Relaxed structures: CaSnO3/PbTiO3 on PrScO3(001)

Each layer is strained to the substrate's lattice, and an alloy is one ordered cell. In a superlattice, the layers' middles were held while the interfaces relaxed.

A superlattice of the two layers (Ca11O72Pb13Sn11Ti13), relaxed in r2SCAN:
120
Lattice="5.708 0 0 0 5.708 0 0 0 46.486" pbc="T T T"
Ti 2.815 2.759 0.1
Sn 0.001 5.656 0.077
O 4.1 1.354 0.376
O 4.391 4.136 0.398
Ca 5.669 2.623 1.921
O 2.347 3.01 1.948
Ca 2.887 5.413 1.925
O 0.555 0.225 2.002
O 3.98 1.131 3.501
O 4.562 3.997 3.493
Sn 5.688 0.002 3.926
Sn 2.862 2.841 3.916
O 1.15 1.687 4.33
O 1.696 4.533 4.3
Ca 2.783 0.269 5.841
O 3.457 2.621 5.856
Ca 0.065 3.125 5.852
O 5.102 5.472 5.86
O 1.155 1.69 7.382
O 1.699 4.544 7.382
Sn 0 0 7.796
Sn 2.854 2.854 7.796
O 4.009 1.164 8.211
O 4.553 4.018 8.211
O 0.595 0.226 9.745
Ca 5.646 2.581 9.745
O 2.259 3.08 9.745
Ca 2.916 5.435 9.745
O 4.009 1.164 11.28
O 4.553 4.018 11.28
Sn 0 0 11.694
Sn 2.854 2.854 11.694
O 1.155 1.69 12.109
O 1.699 4.544 12.109
Ca 2.792 0.273 13.643
O 3.449 2.628 13.643
Ca 0.062 3.127 13.643
O 5.113 5.482 13.643
O 1.154 1.689 15.159
O 1.697 4.549 15.183
Sn 5.701 0.008 15.587
Sn 2.85 2.851 15.584
O 4.001 1.163 16.003
O 4.546 4.023 16.013
O 0.579 0.247 17.53
O 2.252 3.06 17.521
Ca 2.898 5.425 17.528
Ca 5.634 2.605 17.562
O 3.997 1.181 19.081
O 4.501 4.049 19.1
Sn 5.693 0.009 19.47
Sn 2.814 2.843 19.473
O 1.647 4.525 19.788
O 1.083 1.741 19.881
Pb 2.798 0.163 21.494
O 3.306 2.769 21.457
Ca 0.007 3.116 21.536
O 5.369 5.515 21.479
O 1.297 1.442 23.128
O 1.491 4.213 23.16
Ti 5.668 0.196 23.346
Ti 2.906 3.036 23.34
O 4.241 1.328 23.528
O 4.334 4.16 23.533
Pb 2.853 0.295 25.327
O 2.678 2.717 25.286
Pb 0.047 3.147 25.293
O 0.189 5.583 25.283
O 4.285 1.341 27.101
O 4.283 4.203 27.1
Ti 0.002 0.176 27.211
Ti 2.872 3.035 27.21
O 1.431 1.331 27.341
O 1.436 4.191 27.339
O 3.015 2.757 29.143
O 5.552 5.611 29.143
Pb 2.837 0.219 29.165
Pb 0.034 3.073 29.159
O 1.427 1.427 30.937
O 1.427 4.281 30.937
Ti 0 0 31.072
Ti 2.854 2.854 31.072
O 4.281 1.427 31.208
O 4.281 4.281 31.208
O 0.167 0 32.999
Pb 2.895 0 32.999
O 2.687 2.854 32.999
Pb 5.667 2.854 32.999
O 4.281 1.427 34.791
O 4.281 4.281 34.791
Ti 0 0 34.926
Ti 2.854 2.854 34.926
O 1.427 1.427 35.061
O 1.427 4.281 35.061
Pb 2.813 0 36.853
O 5.541 0 36.853
Pb 0.041 2.854 36.853
O 3.021 2.854 36.853
O 1.433 1.522 38.662
O 1.419 4.378 38.659
Ti 2.881 2.693 38.785
Ti 5.684 5.549 38.773
O 4.274 1.49 38.887
O 4.289 4.347 38.886
O 0.152 0.136 40.714
Pb 0.048 2.567 40.699
O 2.7 2.998 40.713
Pb 2.819 5.409 40.704
O 4.29 1.522 42.507
O 4.282 4.368 42.519
Ti 5.678 5.548 42.629
Ti 2.887 2.682 42.666
O 1.424 1.554 42.751
O 1.421 4.401 42.764
O 5.494 0.167 44.548
Pb 0.027 2.656 44.516
Pb 2.814 5.446 44.545
O 3.056 2.965 44.589
O 1.288 1.66 46.341
O 1.643 4.458 46.344
